Relaxed surfaces of PbYCu (F-43m)

Miller indices refer to the conventional cell with roughly a = 6.5 Å. A slab's termination, or an adsorbate's site, needn't be the most stable one. Unless it was free, the lattice is the bulk crystal's, which may come from another functional.

A (100) slab with C added as an adsorbate (1 C, 6 Cu, 6 Pb and 6 Y atoms), relaxed in RPBE with the first 11 atoms held:
19
Lattice="6.6562 0 0 0 6.6562 0 0 0 25.2843" pbc="T T F"
Cu 1.664 4.992 6.761
Pb 6.616 0.037 7.941
Pb 3.368 3.292 7.941
Y 3.426 0.102 8.15
Y 6.558 3.226 8.15
Cu 1.664 1.664 9.733
Cu 4.992 4.992 9.73
Y 0.013 0 11.392
Pb 3.349 0 11.392
Y 3.315 3.328 11.392
Pb 6.636 3.328 11.392
Cu 4.992 1.664 13.083
Cu 1.664 4.992 13.078
Y 3.234 0.09 14.732
Y 0.093 3.24 14.732
Pb 3.439 3.435 14.795
Pb 6.546 6.55 14.797
C 1.662 1.663 15.471
Cu 1.661 1.68 17.301

A (100) slab with C added as an adsorbate (1 C, 6 Cu, 6 Pb and 6 Y atoms), relaxed in RPBE with the first 11 atoms held:
19
Lattice="6.6562 0 0 0 6.6562 0 0 0 25.2843" pbc="T T F"
Cu 1.664 4.992 6.761
Pb 6.616 0.037 7.941
Pb 3.368 3.292 7.941
Y 3.426 0.102 8.15
Y 6.558 3.226 8.15
Cu 1.664 1.664 9.733
Cu 4.992 4.992 9.73
Y 0.013 0 11.392
Pb 3.349 0 11.392
Y 3.315 3.328 11.392
Pb 6.636 3.328 11.392
Cu 4.997 1.678 13.076
Cu 1.677 4.997 13.072
Y 3.146 0.251 14.738
Y 0.251 3.158 14.737
Pb 6.342 6.352 14.672
Pb 3.561 3.557 14.802
C 1.977 1.981 15.702
Cu 0.889 0.891 16.731

A (100) slab (6 Cu, 6 Pb and 6 Y atoms), relaxed in RPBE with the first 11 atoms held:
18
Lattice="6.6562 0 0 0 6.6562 0 0 0 25.2843" pbc="T T F"
Cu 1.664 4.992 6.761
Pb 6.616 0.037 7.941
Pb 3.368 3.292 7.941
Y 3.426 0.102 8.15
Y 6.558 3.226 8.15
Cu 1.664 1.664 9.733
Cu 4.992 4.992 9.73
Y 0.013 0 11.392
Pb 3.349 0 11.392
Y 3.315 3.328 11.392
Pb 6.636 3.328 11.392
Cu 1.664 4.992 13.049
Cu 4.992 1.664 13.052
Y 6.568 3.422 14.636
Y 3.417 6.563 14.636
Pb 3.368 3.362 14.84
Pb 6.617 6.623 14.84
Cu 1.664 1.664 16.048
